Relaxed crystal structures

ZrAg (P4/nmm), relaxed in PBE:
{"group": "P4/nmm", "origin": 2, "cell": {"a": 3.495, "c": 6.643}, "sites": [["Zr", "2c", 0.25, 0.25, 0.1429], ["Ag", "2c", 0.25, 0.25, 0.6148]]}

ReAl (P4/nmm), relaxed in PBE:
{"group": "P4/nmm", "origin": 2, "cell": {"a": 3.1, "c": 5.987}, "sites": [["Re", "2c", 0.25, 0.25, 0.1341], ["Al", "2c", 0.25, 0.25, 0.6282]]}

OsAl (P4/nmm), relaxed in PBE:
{"group": "P4/nmm", "origin": 2, "cell": {"a": 3.119, "c": 5.82}, "sites": [["Os", "2c", 0.25, 0.25, 0.1541], ["Al", "2c", 0.25, 0.25, 0.6307]]}

WAl (P4/nmm), relaxed in PBE:
{"group": "P4/nmm", "origin": 2, "cell": {"a": 3.27, "c": 5.835}, "sites": [["W", "2c", 0.25, 0.25, 0.1178], ["Al", "2c", 0.25, 0.25, 0.6238]]}

MgOs (P4/nmm), relaxed in PBE:
{"group": "P4/nmm", "origin": 2, "cell": {"a": 2.88, "c": 8.218}, "sites": [["Os", "2c", 0.25, 0.25, 0.0976], ["Mg", "2c", 0.25, 0.25, 0.6636]]}

LiOs (P4/nmm), relaxed in PBE:
{"group": "P4/nmm", "origin": 2, "cell": {"a": 2.834, "c": 7.251}, "sites": [["Os", "2c", 0.25, 0.25, 0.1095], ["Li", "2c", 0.25, 0.25, 0.6341]]}

BaIr (P4/nmm), relaxed in PBE:
{"group": "P4/nmm", "origin": 2, "cell": {"a": 3.662, "c": 9.368}, "sites": [["Ir", "2c", 0.25, 0.25, 0.0295], ["Ba", "2c", 0.25, 0.25, 0.722]]}

LaY (P4/nmm), relaxed in PBE:
{"group": "P4/nmm", "origin": 2, "cell": {"a": 3.675, "c": 10.346}, "sites": [["La", "2c", 0.25, 0.25, 0.1264], ["Y", "2c", 0.25, 0.25, 0.618]]}

ReGa (P4/nmm), relaxed in PBE:
{"group": "P4/nmm", "origin": 2, "cell": {"a": 3.113, "c": 6.045}, "sites": [["Re", "2c", 0.25, 0.25, 0.132], ["Ga", "2c", 0.25, 0.25, 0.6258]]}

LaCe (P4/nmm), relaxed in PBE:
{"group": "P4/nmm", "origin": 2, "cell": {"a": 3.526, "c": 10.19}, "sites": [["La", "2c", 0.25, 0.25, 0.1466], ["Ce", "2c", 0.25, 0.25, 0.608]]}

ScRe (P4/nmm), relaxed in PBE:
{"group": "P4/nmm", "origin": 2, "cell": {"a": 3.056, "c": 8.361}, "sites": [["Re", "2c", 0.25, 0.25, 0.0872], ["Sc", "2c", 0.25, 0.25, 0.6829]]}

MnAl (P4/nmm), relaxed in PBE:
{"group": "P4/nmm", "origin": 2, "cell": {"a": 2.929, "c": 5.87}, "sites": [["Mn", "2c", 0.25, 0.25, 0.1168], ["Al", "2c", 0.25, 0.25, 0.6516]]}
